Relaxed structures: CH on MgAl2S4

In the stack, the two sheets are strained by up to about 3% to share a cell.

The stack (Al8C18H18Mg4S16), relaxed in r2SCAN+rVV10:
64
Lattice="7.467 0 0 -3.7335 6.4666 0 0 0 28.482" pbc="T T F"
S 0 0 7.029
S 3.734 0 7.029
S -1.867 3.233 7.029
S 1.867 3.233 7.029
Al 0 2.156 7.958
Al 3.734 2.156 7.958
Al -1.867 5.389 7.958
Al 1.867 5.389 7.958
S 0 2.155 10.118
S 3.734 2.155 10.118
S -1.867 5.389 10.118
S 1.867 5.389 10.118
Mg 0 0 11.49
Mg 3.733 0 11.49
Mg -1.867 3.233 11.49
Mg 1.867 3.233 11.49
S 1.866 1.078 12.869
S 5.6 1.078 12.87
S 0 4.311 12.87
S 3.733 4.311 12.87
Al 1.866 1.078 15.03
Al 5.601 1.078 15.031
Al 0 4.311 15.031
Al 3.734 4.311 15.031
S 0.001 0 15.965
S 3.733 0.001 15.963
S -1.867 3.233 15.965
S 1.867 3.232 15.963
H 0.31 1.608 18.806
H 2.799 1.608 18.807
H 5.287 1.606 18.807
H -0.933 3.763 18.81
H 1.554 3.764 18.814
H 4.043 3.763 18.807
H -2.178 5.917 18.806
H 0.311 5.916 18.813
H 2.797 5.917 18.809
C 0.31 1.607 19.914
C 2.799 1.607 19.915
C 5.288 1.606 19.914
C -0.934 3.763 19.916
C 1.554 3.763 19.918
C 4.043 3.763 19.914
C -2.178 5.918 19.913
C 0.31 5.917 19.918
C 2.798 5.918 19.915
C 0.31 0.17 20.377
C 2.799 0.17 20.379
C 5.288 0.17 20.381
C -0.934 2.325 20.378
C 1.555 2.325 20.38
C 4.043 2.326 20.378
C -2.179 4.481 20.378
C 0.31 4.481 20.384
C 2.799 4.481 20.381
H 0.311 0.17 21.484
H 2.797 0.171 21.486
H 5.289 0.172 21.487
H -0.934 2.324 21.485
H 1.554 2.323 21.486
H 4.044 2.326 21.484
H -2.18 4.482 21.485
H 0.309 4.48 21.49
H 2.801 4.482 21.487
